Relaxed surfaces of Sr2Bi2O2S3 (C2/m)

Miller indices refer to the conventional cell with roughly a = 13.3 Å, b = 4.0 Å, c = 9.6 Å, beta = 124.9°. A slab's termination, or an adsorbate's site, needn't be the most stable one. Unless it was free, the lattice is the bulk crystal's, which may come from another functional.

A (31-1) slab with H added as an adsorbate (6 Bi, 1 H, 6 O, 9 S and 6 Sr atoms, net moment 1 μB), relaxed in r2SCAN with the first 14 atoms held:
28
Lattice="8.2096 0 0 2.4291 8.541 0 0 0 22.9655" pbc="T T F"
O 6.767 4.104 6.523
S 6.577 0.634 6.979
Bi 8.12 2.661 7.062
S 2.006 5.157 7.117
Sr 7.318 6.426 7.063
Sr 4.679 3.611 7.61
Bi 3.468 7.238 7.587
S 3.102 0.955 7.98
O 5.078 5.998 8.078
O 7.888 6.554 9.36
S 7.498 3.104 9.633
Sr 5.836 0.374 9.944
Bi 9.285 5.172 10.055
S 2.896 7.528 10.233
Bi 2.189 1.238 10.389
Sr 5.669 6.152 10.466
S 4.104 3.383 10.989
O 6.084 8.472 11.105
O 6.39 0.637 12.414
S 8.721 5.469 12.599
Sr 6.88 2.997 12.804
Bi 10.411 8.017 13.196
Bi 3.241 4.092 13.31
Sr 4.168 0.105 13.381
S 1.371 1.564 13.43
S 5.105 5.821 13.512
O 4.766 2.478 14.19
H 4.798 2.714 15.123

A (31-1) slab with H added as an adsorbate (6 Bi, 1 H, 6 O, 9 S and 6 Sr atoms, net moment 1 μB), relaxed in r2SCAN with the first 14 atoms held:
28
Lattice="8.2096 0 0 2.4291 8.541 0 0 0 22.9655" pbc="T T F"
O 6.767 4.104 6.523
S 6.577 0.634 6.979
Bi 8.12 2.661 7.062
S 2.006 5.157 7.117
Sr 7.318 6.426 7.063
Sr 4.679 3.611 7.61
Bi 3.468 7.238 7.587
S 3.102 0.955 7.98
O 5.078 5.998 8.078
O 7.888 6.554 9.36
S 7.498 3.104 9.633
Sr 5.836 0.374 9.944
Bi 9.285 5.172 10.055
S 2.896 7.528 10.233
Bi 2.212 1.254 10.391
Sr 5.704 6.154 10.476
S 4.054 3.439 10.93
O 6.088 8.477 11.117
O 6.435 0.564 12.37
S 8.48 5.647 12.569
Sr 6.831 2.887 12.818
Bi 10.245 7.75 13.153
Sr 4.222 0.141 13.416
S 1.414 1.576 13.397
Bi 3.189 3.621 13.421
S 4.982 6.047 13.655
O 4.761 2.451 14.006
H 5.742 5.424 14.572

A (31-1) slab with H added as an adsorbate (6 Bi, 1 H, 6 O, 9 S and 6 Sr atoms, net moment 1 μB), relaxed in r2SCAN with the first 14 atoms held:
28
Lattice="8.2096 0 0 2.4291 8.541 0 0 0 22.9655" pbc="T T F"
O 6.767 4.104 6.523
S 6.577 0.634 6.979
Bi 8.12 2.661 7.062
S 2.006 5.157 7.117
Sr 7.318 6.426 7.063
Sr 4.679 3.611 7.61
Bi 3.468 7.238 7.587
S 3.102 0.955 7.98
O 5.078 5.998 8.078
O 7.888 6.554 9.36
S 7.498 3.104 9.633
Sr 5.836 0.374 9.944
Bi 9.285 5.172 10.055
S 2.896 7.528 10.233
Bi 2.23 1.251 10.396
Sr 5.688 6.143 10.475
S 4.094 3.409 10.972
O 6.093 8.458 11.117
O 6.464 0.541 12.388
S 8.455 5.65 12.55
Sr 6.825 2.874 12.953
Bi 10.267 7.693 13.089
Sr 4.247 0.04 13.426
S 1.439 1.564 13.424
Bi 3.226 3.541 13.461
S 5.327 5.857 13.843
O 4.742 2.319 14.046
H 4.316 6.12 14.691

A (31-1) slab (6 Bi, 6 O, 9 S and 6 Sr atoms), relaxed in r2SCAN with the first 14 atoms held:
27
Lattice="8.2096 0 0 2.4291 8.541 0 0 0 22.9655" pbc="T T F"
O 6.767 4.104 6.523
S 6.577 0.634 6.979
Bi 8.12 2.661 7.062
S 2.006 5.157 7.117
Sr 7.318 6.426 7.063
Sr 4.679 3.611 7.61
Bi 3.468 7.238 7.587
S 3.102 0.955 7.98
O 5.078 5.998 8.078
O 7.888 6.554 9.36
S 7.498 3.104 9.633
Sr 5.836 0.374 9.944
Bi 9.285 5.172 10.055
S 2.896 7.528 10.233
Bi 2.287 1.341 10.411
Sr 5.738 6.139 10.522
S 4.068 3.413 10.839
O 6.114 8.5 11.105
O 6.495 0.518 12.387
S 8.477 5.562 12.486
Sr 6.895 2.906 12.857
Bi 2.325 7.82 12.877
S 1.36 1.36 13.347
Sr 4.254 0.085 13.403
Bi 3.455 3.853 13.411
S 5.004 5.875 13.489
O 4.808 2.407 13.945

A (31-1) slab (6 Bi, 6 O, 9 S and 6 Sr atoms), relaxed in HSE06+D4 with the first 14 atoms held:
27
Lattice="8.2096 0 0 2.4291 8.541 0 0 0 22.9655" pbc="T T F"
O 6.767 4.104 6.523
S 6.577 0.634 6.979
Bi 8.12 2.661 7.062
S 2.006 5.157 7.117
Sr 7.318 6.426 7.063
Sr 4.679 3.611 7.61
Bi 3.468 7.238 7.587
S 3.102 0.955 7.98
O 5.078 5.998 8.078
O 7.888 6.554 9.36
S 7.498 3.104 9.633
Sr 5.836 0.374 9.944
Bi 9.285 5.172 10.055
S 2.896 7.528 10.233
Bi 2.283 1.347 10.378
Sr 5.742 6.162 10.491
S 4.021 3.434 10.762
O 6.113 8.525 11.075
O 6.509 0.514 12.355
S 8.48 5.554 12.461
Sr 6.92 2.899 12.794
Bi 2.342 7.831 12.834
Sr 4.264 0.12 13.35
S 1.361 1.361 13.29
Bi 3.463 3.87 13.31
S 4.976 5.897 13.4
O 4.817 2.437 13.838

A (31-1) slab with H added as an adsorbate (6 Bi, 1 H, 6 O, 9 S and 6 Sr atoms, net moment 1 μB), relaxed in HSE06+D4 with the first 14 atoms held:
28
Lattice="8.2096 0 0 2.4291 8.541 0 0 0 22.9655" pbc="T T F"
O 6.767 4.104 6.523
S 6.577 0.634 6.979
Bi 8.12 2.661 7.062
S 2.006 5.157 7.117
Sr 7.318 6.426 7.063
Sr 4.679 3.611 7.61
Bi 3.468 7.238 7.587
S 3.102 0.955 7.98
O 5.078 5.998 8.078
O 7.888 6.554 9.36
S 7.498 3.104 9.633
Sr 5.836 0.374 9.944
Bi 9.285 5.172 10.055
S 2.896 7.528 10.233
Bi 2.178 1.24 10.356
Sr 5.667 6.172 10.434
S 4.066 3.403 10.919
O 6.075 8.493 11.076
O 6.39 0.637 12.38
S 8.742 5.456 12.575
Sr 6.882 2.996 12.74
Bi 10.43 8.031 13.125
Bi 3.236 4.106 13.228
Sr 4.169 0.128 13.327
S 1.358 1.57 13.351
S 5.078 5.834 13.424
O 4.76 2.496 14.108
H 4.794 2.729 15.039
